Relaxed surfaces of Sr2FeCrAsO3 (P4/nmm)

Miller indices refer to the conventional cell with roughly a = 3.9 Å, c = 15.7 Å. A slab's termination, or an adsorbate's site, needn't be the most stable one. Unless it was free, the lattice is the bulk crystal's, which may come from another functional.

A (201) slab with C added as an adsorbate (16 As, 1 C, 16 Cr, 16 Fe, 48 O and 32 Sr atoms, net moment 0.4 μB), relaxed in RPBE with the first 76 atoms held:
129
Lattice="7.96 0 0 3.9717 32.209 0 0 0 23.6522" pbc="T T F"
As 4.93 14.072 6.281
As 8.91 14.071 6.282
Fe 2.955 15.128 6.909
Fe 6.935 15.129 6.909
Sr 5.017 18.352 7.042
Sr 8.997 18.352 7.042
O 0.978 3.859 7.239
O 4.958 3.859 7.239
O 3.029 19.97 7.19
O 7.009 19.97 7.191
Cr 3.11 4.252 7.405
Cr 7.09 4.252 7.405
Sr 5.02 21.813 7.697
Sr 9 21.813 7.697
O 2.981 6.028 7.775
O 6.961 6.028 7.775
Sr 3.03 8.41 8.014
Sr 7.01 8.41 8.015
O 5.021 10.214 8.008
O 9.001 10.214 8.008
O 6.991 26.26 8.042
O 10.971 26.26 8.042
Sr 3.012 11.931 8.081
Sr 6.992 11.931 8.081
O 5.011 24.139 8.056
O 8.991 24.139 8.056
Cr 5.038 25.97 8.11
Cr 9.018 25.97 8.11
As 4.919 29.818 8.316
As 8.898 29.817 8.316
Fe 5.064 15.031 8.56
Fe 9.044 15.031 8.56
As 3.053 16.487 8.828
As 7.034 16.488 8.828
Fe 6.92 30.907 8.837
Fe 10.9 30.904 8.839
Sr 1.046 1.966 8.986
Sr 5.026 1.966 8.986
O 3.035 3.572 9.184
O 7.015 3.572 9.184
O 5.021 19.676 9.185
O 9.001 19.676 9.185
Cr 3.031 19.927 9.216
Cr 7.011 19.927 9.216
Sr 1.046 5.465 9.42
Sr 5.026 5.465 9.42
O 3.031 21.82 9.451
O 7.011 21.82 9.451
O 1.046 7.938 9.727
O 5.026 7.938 9.727
Sr 3.031 24.293 9.757
Sr 7.011 24.293 9.757
Cr 5.025 9.831 9.961
Cr 9.005 9.831 9.961
O 3.036 10.081 9.993
O 7.016 10.081 9.993
O 5.021 26.186 9.993
O 9.001 26.186 9.993
Sr 7.011 27.791 10.192
Sr 10.991 27.791 10.192
As 5.021 13.394 10.4
As 9.001 13.394 10.4
Fe 3.03 14.755 10.585
Fe 7.01 14.755 10.585
Fe 5.033 30.862 10.568
Fe 9.013 30.862 10.568
As 3.05 0.015 10.753
As 7.03 0.015 10.753
Sr 5.032 17.826 10.961
Sr 9.012 17.826 10.961
O 1.056 3.327 11.16
O 5.036 3.327 11.16
Cr 3.046 3.577 11.191
Cr 7.026 3.577 11.191
O 3.042 19.431 11.159
O 7.022 19.431 11.159
O 3.043 5.474 11.405
O 7.021 5.468 11.419
Sr 5.023 21.397 11.449
Sr 9.005 21.397 11.45
Sr 3.03 7.915 11.725
Sr 7.01 7.915 11.729
O 5.026 23.896 11.827
O 9.013 23.896 11.829
O 5.039 10.013 12.036
O 9.02 10.014 12.036
Cr 5.025 25.815 12.02
Cr 9.011 25.813 12.023
O 7.019 26.003 12.036
O 10.998 26.02 12.041
Sr 3.042 11.496 12.246
Sr 7.022 11.495 12.247
Fe 5.125 14.725 12.302
Fe 9.105 14.725 12.302
As 4.991 29.167 12.304
As 9.023 29.162 12.315
Fe 6.99 30.612 12.606
Fe 10.938 30.579 12.676
As 3.146 15.791 12.848
As 7.127 15.792 12.847
Sr 1.058 1.474 13.005
Sr 5.075 1.476 12.988
Cr 3.02 19.686 13.036
Cr 7 19.685 13.036
O 3.046 3.209 13.137
Sr 1.061 4.999 13.132
Sr 5.032 4.999 13.133
O 5.049 19.4 13.11
O 9.03 19.401 13.11
O 3.045 21.524 13.092
O 7.025 21.524 13.089
O 7.033 3.183 13.152
O 1.084 7.399 13.309
O 5.061 7.398 13.309
Sr 3.04 23.883 13.5
Sr 7.017 23.875 13.491
Cr 4.962 9.171 13.742
Cr 8.945 9.171 13.742
O 3.093 9.523 13.924
O 7.074 9.521 13.922
O 5.017 25.759 14.031
O 9.023 25.766 14.032
Sr 7.018 27.334 14.183
Sr 11.012 27.366 14.19
Fe 5.255 30.355 14.34
Fe 8.919 30.451 14.337
C 7.087 30.062 14.618
As 7.073 32.011 14.91
As 11.082 31.005 15.089

A (201) slab (24 As, 24 Cr, 24 Fe, 72 O and 48 Sr atoms), relaxed in r2SCAN with the first 84 atoms held:
192
Lattice="7.8618 0 0 3.8977 31.8497 0 0 0 27.8931" pbc="T T F"
O 1.05 3.804 11.601
O 4.981 3.804 11.601
Cr 3.017 4.037 11.63
Cr 6.948 4.037 11.63
O 3 19.729 11.6
O 6.931 19.729 11.6
Sr 4.965 21.585 11.831
Sr 8.896 21.585 11.831
O 3.014 5.903 11.859
O 6.945 5.903 11.859
O 4.966 24.009 12.133
O 8.897 24.009 12.133
Sr 3.015 8.327 12.161
Sr 6.946 8.327 12.161
O 4.98 10.183 12.392
O 8.911 10.183 12.392
Cr 4.963 25.875 12.362
Cr 8.894 25.875 12.362
O 6.93 26.108 12.392
O 10.861 26.108 12.392
Sr 3.015 11.752 12.586
Sr 6.946 11.752 12.586
As 4.964 29.33 12.792
As 8.894 29.33 12.792
Fe 4.985 14.835 12.968
Fe 8.916 14.835 12.968
Fe 6.928 30.759 12.975
Fe 10.859 30.759 12.975
As 3.019 16.264 13.151
As 6.95 16.264 13.151
Sr 1.07 1.993 13.356
Sr 5.001 1.993 13.356
O 3.035 3.561 13.55
O 6.966 3.561 13.55
O 4.983 19.486 13.551
O 8.914 19.486 13.551
Cr 3.019 19.719 13.58
Cr 6.95 19.719 13.58
Sr 1.07 5.418 13.782
Sr 5.001 5.418 13.782
O 3.017 21.586 13.81
O 6.947 21.586 13.81
O 1.07 7.841 14.083
O 5.001 7.841 14.083
Sr 3.017 24.009 14.112
Sr 6.948 24.009 14.112
Cr 4.999 9.708 14.313
Cr 8.93 9.708 14.313
O 3.035 9.941 14.342
O 6.965 9.941 14.342
O 4.983 25.866 14.343
O 8.914 25.866 14.343
Sr 6.948 27.434 14.537
Sr 10.879 27.434 14.537
As 4.999 13.163 14.742
As 8.93 13.163 14.742
Fe 3.033 14.592 14.925
Fe 6.963 14.592 14.925
Fe 4.988 30.518 14.919
Fe 8.919 30.518 14.919
As 3.054 0.097 15.101
As 6.985 0.097 15.101
Sr 5.003 17.675 15.307
Sr 8.934 17.675 15.307
O 1.088 3.319 15.501
O 5.019 3.319 15.501
Cr 3.055 3.552 15.531
Cr 6.985 3.552 15.531
O 3.038 19.244 15.501
O 6.969 19.244 15.501
Sr 5.003 21.1 15.732
Sr 8.934 21.1 15.732
O 3.052 5.418 15.76
O 6.983 5.418 15.76
O 5.004 23.524 16.034
O 8.935 23.524 16.034
Sr 3.053 7.842 16.062
Sr 6.984 7.842 16.062
O 5.018 9.698 16.293
O 8.949 9.698 16.293
Cr 5.001 25.39 16.263
Cr 8.932 25.39 16.263
O 6.968 25.623 16.292
O 10.899 25.623 16.292
O 1.045 4.42 7.785
O 4.976 4.42 7.785
Cr 3.01 4.744 7.939
Cr 6.941 4.744 7.939
O 3.012 6.484 8.42
O 6.943 6.484 8.42
O 4.968 10.712 8.45
O 8.899 10.712 8.45
Sr 3.009 8.83 8.536
Sr 6.94 8.83 8.536
Sr 2.997 12.272 8.659
Sr 6.928 12.272 8.659
As 4.837 29.997 8.736
As 8.768 29.997 8.736
As 2.901 16.554 9.03
As 6.832 16.554 9.03
Fe 4.877 15.348 9.328
Fe 8.808 15.348 9.328
Fe 6.817 31.09 9.328
Fe 10.747 31.09 9.328
Sr 1.042 2.451 9.384
Sr 4.973 2.451 9.384
O 3.01 3.908 9.62
O 6.941 3.908 9.62
O 4.961 20.12 9.693
O 8.892 20.12 9.693
Cr 2.998 20.391 9.826
Cr 6.928 20.391 9.826
Sr 1.047 5.961 9.978
Sr 4.978 5.961 9.978
O 1.045 8.425 10.18
O 4.976 8.425 10.18
O 2.999 22.145 10.264
O 6.93 22.145 10.264
Cr 4.973 10.319 10.418
Cr 8.904 10.319 10.418
O 3.008 10.497 10.416
O 6.939 10.497 10.416
Sr 2.998 24.455 10.444
Sr 6.929 24.455 10.444
O 4.955 26.254 10.427
O 8.886 26.254 10.427
Sr 6.903 27.871 10.473
Sr 10.834 27.871 10.473
As 4.971 13.53 10.861
As 8.902 13.53 10.861
Fe 3.008 15.061 10.994
Fe 6.939 15.061 10.994
Fe 4.957 30.992 10.985
Fe 8.888 30.992 10.985
As 3.019 0.654 11.237
As 6.949 0.654 11.237
Sr 4.958 18.169 11.231
Sr 8.889 18.169 11.231
Sr 3.059 11.258 16.662
Sr 6.99 11.258 16.662
As 4.999 28.773 16.656
As 8.93 28.773 16.656
Fe 5.01 14.366 16.899
Fe 8.941 14.366 16.899
Fe 6.959 30.285 16.908
Fe 10.89 30.285 16.908
As 3.047 15.897 17.032
As 6.978 15.897 17.032
Sr 1.115 1.556 17.42
Sr 5.046 1.556 17.42
Sr 1.089 4.972 17.449
Sr 5.02 4.972 17.449
O 3.063 3.173 17.466
O 6.994 3.173 17.466
O 5.01 18.93 17.477
O 8.941 18.93 17.477
Cr 3.045 19.108 17.475
Cr 6.976 19.108 17.475
O 1.088 7.282 17.629
O 5.019 7.282 17.629
O 3.042 21.002 17.713
O 6.973 21.002 17.713
Sr 3.04 23.466 17.915
Sr 6.971 23.466 17.915
Cr 5.02 9.036 18.067
Cr 8.951 9.036 18.067
O 3.057 9.307 18.2
O 6.987 9.307 18.2
O 5.008 25.519 18.273
O 8.939 25.519 18.273
Sr 6.976 26.977 18.509
Sr 10.907 26.977 18.509
Fe 3.141 14.079 18.565
Fe 7.072 14.079 18.565
Fe 5.099 30.187 18.565
Fe 9.03 30.187 18.565
As 5.117 12.873 18.863
As 9.047 12.873 18.863
Sr 5.021 17.155 19.234
Sr 8.952 17.155 19.234
As 7.078 31.28 19.157
As 11.009 31.28 19.157
O 3.05 18.715 19.443
O 6.981 18.715 19.443
Sr 5.009 20.597 19.357
Sr 8.94 20.597 19.357
O 5.006 22.943 19.473
O 8.937 22.943 19.473
Cr 5.007 24.683 19.954
Cr 8.938 24.683 19.954
O 6.973 25.007 20.109
O 10.904 25.007 20.109

A (201) slab (24 As, 24 Cr, 24 Fe, 72 O and 48 Sr atoms), relaxed in r2SCAN with the first 72 atoms held:
192
Lattice="7.8618 0 0 3.8977 31.8497 0 0 0 27.1085" pbc="T T F"
As 4.961 13.648 11.424
As 8.892 13.648 11.424
Fe 2.995 15.077 11.607
Fe 6.926 15.077 11.607
Fe 4.95 31.002 11.601
Fe 8.881 31.002 11.601
As 3.016 0.581 11.783
As 6.947 0.581 11.783
Sr 4.965 18.16 11.989
Sr 8.896 18.16 11.989
O 1.05 3.804 12.184
O 4.981 3.804 12.184
Cr 3.017 4.037 12.213
Cr 6.948 4.037 12.213
O 3 19.729 12.183
O 6.931 19.729 12.183
O 3.014 5.903 12.442
O 6.945 5.903 12.442
Sr 4.965 21.585 12.414
Sr 8.896 21.585 12.414
Sr 3.015 8.327 12.744
Sr 6.946 8.327 12.744
O 4.966 24.009 12.716
O 8.897 24.009 12.716
Cr 4.963 25.875 12.945
Cr 8.894 25.875 12.945
O 4.98 10.183 12.975
O 8.911 10.183 12.975
O 6.93 26.108 12.975
O 10.861 26.108 12.975
Sr 3.015 11.752 13.169
Sr 6.946 11.752 13.169
As 4.964 29.33 13.375
As 8.894 29.33 13.375
Fe 4.985 14.835 13.551
Fe 8.916 14.835 13.551
Fe 6.928 30.759 13.557
Fe 10.859 30.759 13.557
As 3.019 16.264 13.734
As 6.95 16.264 13.734
Sr 1.07 1.993 13.939
Sr 5.001 1.993 13.939
O 3.035 3.561 14.133
O 6.966 3.561 14.133
O 4.983 19.486 14.134
O 8.914 19.486 14.134
Cr 3.019 19.719 14.163
Cr 6.95 19.719 14.163
Sr 1.07 5.418 14.364
Sr 5.001 5.418 14.364
O 3.017 21.586 14.393
O 6.947 21.586 14.393
O 1.07 7.841 14.666
O 5.001 7.841 14.666
Sr 3.017 24.009 14.694
Sr 6.948 24.009 14.694
Cr 4.999 9.708 14.896
Cr 8.93 9.708 14.896
O 3.035 9.941 14.925
O 6.965 9.941 14.925
O 4.983 25.866 14.926
O 8.914 25.866 14.926
Sr 6.948 27.434 15.12
Sr 10.879 27.434 15.12
As 4.999 13.163 15.325
As 8.93 13.163 15.325
Fe 3.033 14.592 15.508
Fe 6.963 14.592 15.508
Fe 4.988 30.518 15.501
Fe 8.919 30.518 15.501
As 3.054 0.097 15.684
As 6.985 0.097 15.684
As 2.848 1.051 7.714
As 6.779 1.051 7.714
Fe 4.799 31.614 7.873
Fe 8.73 31.614 7.873
Sr 4.933 18.733 8.113
Sr 8.864 18.733 8.113
O 2.977 20.232 8.229
O 6.907 20.232 8.229
O 1.023 4.509 8.379
O 4.954 4.509 8.379
Cr 2.993 4.737 8.509
Cr 6.924 4.737 8.509
Sr 4.952 22.067 8.796
Sr 8.883 22.067 8.796
O 2.996 6.501 8.989
O 6.927 6.501 8.989
O 4.968 10.747 9.04
O 8.899 10.747 9.04
Sr 3.005 8.797 9.114
Sr 6.936 8.797 9.114
O 6.921 26.395 9.121
O 10.851 26.395 9.121
O 4.957 24.318 9.219
O 8.888 24.318 9.219
Cr 4.954 26.145 9.193
Cr 8.885 26.145 9.193
Sr 3 12.25 9.274
Sr 6.931 12.25 9.274
As 4.928 29.831 9.446
As 8.858 29.831 9.446
As 2.926 16.767 9.592
As 6.857 16.767 9.592
Fe 6.897 31.299 9.594
Fe 10.828 31.299 9.594
Sr 1.013 2.497 9.895
Sr 4.944 2.497 9.895
Fe 4.889 15.504 9.93
Fe 8.82 15.504 9.93
O 2.993 3.992 10.242
O 6.924 3.992 10.242
O 4.95 19.934 10.206
O 8.881 19.934 10.206
Cr 2.986 20.119 10.249
Cr 6.917 20.119 10.249
Sr 1.037 5.938 10.53
Sr 4.968 5.938 10.53
O 2.987 21.995 10.485
O 6.918 21.995 10.485
O 1.041 8.438 10.76
O 4.972 8.438 10.76
Sr 6.923 24.47 10.856
Sr 10.854 24.47 10.856
Cr 4.973 10.311 11.001
Cr 8.903 10.311 11.001
O 3.008 10.513 11.003
O 6.939 10.513 11.003
O 4.957 26.423 11.057
O 8.888 26.423 11.057
Sr 6.918 27.965 11.093
Sr 10.849 27.965 11.093
Sr 4.995 17.629 16.016
Sr 8.926 17.629 16.016
O 1.077 3.232 16.105
O 5.008 3.232 16.105
Cr 3.043 3.434 16.108
Cr 6.974 3.434 16.108
O 3.026 19.171 16.051
O 6.956 19.171 16.051
O 3.043 5.307 16.349
O 6.974 5.307 16.349
Sr 4.99 21.124 16.253
Sr 8.921 21.124 16.253
Sr 3.048 7.807 16.579
Sr 6.979 7.807 16.579
O 4.995 23.599 16.624
O 8.926 23.599 16.624
O 5.023 9.753 16.867
O 8.953 9.753 16.867
Cr 4.996 25.475 16.859
Cr 8.927 25.475 16.859
O 6.963 25.66 16.903
O 10.894 25.66 16.903
Sr 3.072 11.247 17.214
Sr 7.002 11.247 17.214
Fe 7.025 30.09 17.179
Fe 10.956 30.09 17.179
Fe 5.017 14.295 17.515
Fe 8.947 14.295 17.515
As 5.056 28.827 17.517
As 8.987 28.827 17.517
As 3.055 15.763 17.662
As 6.986 15.763 17.662
Sr 1.085 1.495 17.835
Sr 5.016 1.495 17.835
Cr 3.029 19.449 17.915
Cr 6.96 19.449 17.915
O 3.026 21.276 17.89
O 6.957 21.276 17.89
Sr 1.08 4.947 17.994
Sr 5.01 4.947 17.994
O 4.993 19.199 17.988
O 8.924 19.199 17.988
O 3.047 2.998 18.069
O 6.978 2.998 18.069
O 1.089 7.243 18.119
O 5.019 7.243 18.119
Sr 3.03 23.527 18.313
Sr 6.961 23.527 18.313
Cr 5.023 9.008 18.599
Cr 8.954 9.008 18.599
O 3.062 9.235 18.73
O 6.993 9.235 18.73
O 5.006 25.363 18.88
O 8.937 25.363 18.88
Sr 6.98 26.861 18.995
Sr 10.911 26.861 18.995
Fe 3.184 13.98 19.235
Fe 7.115 13.98 19.235
As 5.168 12.694 19.394
As 9.098 12.694 19.394

A (001) slab (4 As, 4 Cr, 4 Fe, 12 O and 8 Sr atoms), relaxed in r2SCAN with the first 12 atoms held:
32
Lattice="5.5323 0 0 0 5.5858 0 0 0 29.5368" pbc="T T F"
Sr 0 1.403 12.247
Sr 2.766 4.196 12.247
O 1.383 0.005 13.828
O 4.15 0.005 13.828
O 1.384 2.798 13.828
O 4.149 2.798 13.828
Cr 2.766 1.403 14.063
Cr 0 4.196 14.063
Sr 0 1.402 15.698
Sr 2.766 4.195 15.698
O 2.766 1.399 15.943
O 0 4.192 15.943
As 0 1.24 7.749
As 2.766 4.033 7.749
Fe 1.26 2.737 9.126
Fe 4.272 2.737 9.126
Fe 1.506 5.53 9.126
Fe 4.027 5.53 9.126
As 2.766 1.431 10.583
As 0 4.224 10.583
O 0 1.403 18.146
O 2.766 4.196 18.146
Sr 2.766 1.404 18.366
Sr 0 4.197 18.366
Cr 0 1.403 20.073
Cr 2.766 4.196 20.073
O 1.383 0.007 20.297
O 4.149 0.007 20.297
O 1.383 2.8 20.297
O 4.149 2.8 20.297
Sr 2.766 1.403 21.792
Sr 0 4.196 21.792

A (101) slab (12 As, 12 Cr, 12 Fe, 36 O and 24 Sr atoms), relaxed in r2SCAN:
96
Lattice="7.8618 0 0 3.8954 16.2844 0 0 0 26.4859" pbc="T T F"
O 1.05 3.955 7.797
O 4.981 3.955 7.797
As 4.828 13.903 7.95
As 8.759 13.903 7.95
Cr 3.015 4.253 7.999
Cr 6.946 4.253 7.999
O 3.016 5.903 8.722
O 6.947 5.903 8.722
Fe 6.808 14.916 8.674
Fe 10.739 14.916 8.674
Sr 1.047 1.797 9.103
Sr 4.978 1.797 9.103
Sr 3.004 8.216 9.117
Sr 6.935 8.216 9.117
O 4.957 9.987 9.231
O 8.888 9.987 9.231
Sr 2.968 11.613 9.432
Sr 6.899 11.613 9.432
O 3.016 3.178 9.536
O 6.947 3.178 9.536
Sr 4.982 5.198 10.197
Sr 8.913 5.198 10.197
Fe 4.953 14.615 10.306
Fe 8.884 14.615 10.306
O 4.973 7.605 10.772
O 8.904 7.605 10.772
As 6.912 16.07 10.752
As 10.843 16.07 10.752
Cr 4.967 9.478 11.131
Cr 8.898 9.478 11.131
O 3.002 9.673 11.176
O 6.933 9.673 11.176
O 1.057 2.834 11.461
O 4.988 2.834 11.461
Cr 3.025 3.019 11.55
Cr 6.955 3.019 11.55
As 4.943 12.753 11.895
As 8.874 12.753 11.895
O 3.022 4.874 12.039
O 6.952 4.874 12.039
Fe 6.889 14.161 12.304
Fe 10.82 14.161 12.304
Sr 3.018 7.351 12.68
Sr 6.948 7.351 12.68
Sr 1.071 0.814 13.028
Sr 5.002 0.814 13.028
O 4.98 9.201 13.115
O 8.911 9.201 13.115
O 3.036 2.342 13.371
O 6.967 2.342 13.371
Sr 3.014 10.729 13.458
Sr 6.944 10.729 13.458
Sr 1.067 4.192 13.806
Sr 4.998 4.192 13.806
Fe 5.022 13.667 14.182
Fe 8.953 13.667 14.182
O 4.994 6.669 14.447
O 8.925 6.669 14.447
As 6.968 15.075 14.591
As 10.899 15.075 14.591
Cr 4.991 8.524 14.936
Cr 8.922 8.524 14.936
O 3.027 8.709 15.025
O 6.958 8.709 15.025
O 1.083 1.87 15.31
O 5.013 1.87 15.31
Cr 3.049 2.066 15.355
Cr 6.98 2.066 15.355
O 3.043 3.938 15.714
O 6.974 3.938 15.714
As 4.999 11.758 15.734
As 8.93 11.758 15.734
Fe 6.958 13.212 16.18
Fe 10.889 13.212 16.18
Sr 3.034 6.346 16.289
Sr 6.965 6.346 16.289
O 5 8.365 16.95
O 8.93 8.365 16.95
Sr 5.012 16.214 17.054
Sr 8.943 16.214 17.054
O 3.058 1.557 17.255
O 6.989 1.557 17.255
Sr 1.08 3.327 17.369
Sr 5.011 3.327 17.369
Sr 3.037 9.746 17.383
Sr 6.968 9.746 17.383
O 5 5.64 17.764
O 8.931 5.64 17.764
Fe 5.103 12.911 17.812
Fe 9.034 12.911 17.812
Cr 5 7.29 18.487
Cr 8.931 7.29 18.487
As 7.083 13.925 18.536
As 11.013 13.925 18.536
O 3.035 7.588 18.688
O 6.966 7.588 18.688

A (102) slab (12 As, 12 Cr, 12 Fe, 36 O and 24 Sr atoms), relaxed in r2SCAN:
96
Lattice="7.8618 0 0 -0.0734 17.6497 0 0 0 27.0599" pbc="T T F"
O 1.032 3.036 7.79
O 4.963 3.036 7.79
Cr 2.996 3.296 8.067
Cr 6.927 3.296 8.067
Sr 1.017 0.671 8.677
Sr 4.948 0.671 8.677
O 3.006 4.741 9.134
O 6.937 4.741 9.134
O 2.99 1.925 9.339
O 6.921 1.925 9.339
Fe 0.887 14.677 9.396
Fe 4.818 14.677 9.396
As 2.853 15.994 9.536
As 6.784 15.994 9.536
Sr 3.021 6.886 10.074
Sr 6.952 6.886 10.074
As 0.999 12.463 10.23
As 4.93 12.463 10.23
Sr 1.041 3.721 10.439
Sr 4.972 3.721 10.439
O 1.053 8.552 10.578
O 4.984 8.552 10.578
Fe 2.979 13.803 10.85
Fe 6.91 13.803 10.85
O 1.033 1.14 11.134
O 4.964 1.14 11.134
Sr 3.003 10.081 11.171
Sr 6.934 10.081 11.171
Cr 3.001 1.288 11.263
Cr 6.932 1.288 11.263
O 1.057 5.904 11.556
O 4.988 5.904 11.556
O 3.008 2.986 12.152
O 6.939 2.986 12.152
Sr 0.964 16.449 12.171
Sr 4.895 16.449 12.171
Cr 1.06 7.65 12.328
Cr 4.991 7.65 12.328
O 3.027 7.819 12.413
O 6.958 7.819 12.413
Fe 0.987 12.84 12.647
Fe 4.918 12.84 12.647
O 3.009 0.209 12.864
O 6.939 0.209 12.864
Sr 3.03 5.235 13.342
Sr 6.961 5.235 13.342
As 2.958 14.149 13.32
As 6.889 14.149 13.32
Sr 1.055 1.913 13.718
Sr 4.986 1.913 13.718
As 1.054 10.649 13.74
As 4.985 10.649 13.74
O 1.076 6.939 14.196
O 5.007 6.939 14.196
Fe 3.024 11.957 14.413
Fe 6.955 11.957 14.413
O 0.985 16.979 14.647
O 4.915 16.979 14.647
Cr 2.951 17.148 14.732
Cr 6.882 17.148 14.732
O 1.076 4.162 14.908
O 5.007 4.162 14.908
Sr 3.047 8.349 14.889
Sr 6.978 8.349 14.889
O 3.028 1.244 15.504
O 6.959 1.244 15.504
Cr 1.084 5.86 15.797
Cr 5.015 5.86 15.797
O 3.051 6.008 15.926
O 6.982 6.008 15.926
Sr 1.008 14.717 15.889
Sr 4.939 14.717 15.889
Fe 1.032 10.995 16.209
Fe 4.963 10.995 16.209
O 2.958 16.246 16.482
O 6.889 16.246 16.482
Sr 3.043 3.427 16.621
Sr 6.974 3.427 16.621
As 3.012 12.335 16.83
As 6.943 12.335 16.83
Sr 1.064 0.262 16.986
Sr 4.994 0.262 16.986
As 1.158 8.803 17.524
As 5.089 8.803 17.524
O 1.095 5.224 17.721
O 5.026 5.224 17.721
Fe 3.124 10.12 17.664
Fe 7.055 10.12 17.664
O 1.079 2.407 17.925
O 5.01 2.407 17.925
Sr 3.068 6.477 18.383
Sr 6.999 6.477 18.383
Cr 1.089 3.852 18.993
Cr 5.019 3.852 18.993
O 3.053 4.112 19.27
O 6.984 4.112 19.27
